Relaxed structures: Y2Se2Te

Hydrostatic pressure was applied to Y2Se2Te. The atoms and the lattice relaxed at each pressure.

Y2Se2Te (I-4m2), unstable to distortion according to a learned potential, relaxed in PBEsol (GPAW):
{"group": "I-4m2", "cell": {"a": 4.322, "c": 17.574}, "sites": [["Se", "4f", 0, 0.5, 0.5905], ["Te", "2c", 0, 0.5, 0.25], ["Y", "2b", 0, 0, 0.5], ["Y", "2d", 0, 0.5, 0.75]]}

Y2Se2Te (I-4m2), at 2 GPa, relaxed in PBEsol (GPAW):
{"group": "I-4m2", "cell": {"a": 4.255, "c": 17.465}, "sites": [["Se", "4f", 0, 0.5, 0.5914], ["Te", "2c", 0, 0.5, 0.25], ["Y", "2b", 0, 0, 0.5], ["Y", "2d", 0, 0.5, 0.75]]}

Y2Se2Te (I-4m2), at 4 GPa, relaxed in PBEsol (GPAW):
{"group": "I-4m2", "cell": {"a": 4.198, "c": 17.368}, "sites": [["Se", "4f", 0, 0.5, 0.5921], ["Te", "2c", 0, 0.5, 0.25], ["Y", "2b", 0, 0, 0.5], ["Y", "2d", 0, 0.5, 0.75]]}

Y2Se2Te (I-4m2), at 6 GPa, relaxed in PBEsol (GPAW):
{"group": "I-4m2", "cell": {"a": 4.148, "c": 17.281}, "sites": [["Se", "4f", 0, 0.5, 0.5927], ["Te", "2c", 0, 0.5, 0.25], ["Y", "2b", 0, 0, 0.5], ["Y", "2d", 0, 0.5, 0.75]]}
